Relaxed surfaces of Rh9Mn4Mg12Pd8Sr2 (P-3m1)

Miller indices refer to the conventional cell with roughly a = 4.4 Å, c = 35.6 Å. A slab's termination, or an adsorbate's site, needn't be the most stable one. Unless it was free, the lattice is the bulk crystal's, which may come from another functional.

A (0001) slab (24 Mg, 8 Mn, 16 Pd, 18 Rh and 4 Sr atoms, net moment 0.1 μB), relaxed in r2SCAN+rVV10:
70
Lattice="4.3628 0 0 -2.1814 3.7783 0 0 0 82.8151" pbc="T T F"
Sr 0 2.519 7.715
Pd 2.181 1.259 9.412
Mg 0 0 10.236
Pd 0 2.519 11.06
Mg 2.181 1.259 12.08
Rh 0 0 12.902
Mg 0 2.519 13.819
Pd 2.181 1.259 14.731
Mg 0 0 15.621
Rh 0 2.519 16.529
Mg 2.181 1.259 17.42
Pd 0 0 18.327
Mg 0 2.519 19.229
Rh 2.181 1.259 20.144
Mn 0 0 20.993
Rh 0 2.519 21.869
Mn 2.181 1.259 22.705
Rh 0 0 23.573
Mn 0 2.519 24.44
Rh 2.181 1.259 25.277
Mn 0 0 26.152
Rh 0 2.519 27
Mg 2.181 1.259 27.918
Pd 0 0 28.819
Mg 0 2.519 29.724
Rh 2.181 1.259 30.62
Mg 0 0 31.525
Pd 0 2.519 32.413
Mg 2.181 1.259 33.331
Rh 0 0 34.243
Mg 0 2.519 35.062
Pd 2.181 1.259 36.091
Mg 0 0 36.917
Pd 0 2.519 37.715
Sr 2.181 1.259 39.477
Sr 0 2.519 43.338
Pd 2.181 1.259 45.1
Mg 0 0 45.898
Pd 0 2.519 46.724
Mg 2.181 1.259 47.753
Rh 0 0 48.572
Mg 0 2.519 49.484
Pd 2.181 1.259 50.402
Mg 0 0 51.29
Rh 0 2.519 52.195
Mg 2.181 1.259 53.091
Pd 0 0 53.996
Mg 0 2.519 54.898
Rh 2.181 1.259 55.815
Mn 0 0 56.663
Rh 0 2.519 57.539
Mn 2.181 1.259 58.375
Rh 0 0 59.242
Mn 0 2.519 60.11
Rh 2.181 1.259 60.946
Mn 0 0 61.822
Rh 0 2.519 62.671
Mg 2.181 1.259 63.586
Pd 0 0 64.488
Mg 0 2.519 65.395
Rh 2.181 1.259 66.286
Mg 0 0 67.194
Pd 0 2.519 68.084
Mg 2.181 1.259 68.996
Rh 0 0 69.913
Mg 0 2.519 70.735
Pd 2.181 1.259 71.755
Mg 0 0 72.579
Pd 0 2.519 73.403
Sr 2.181 1.259 75.1
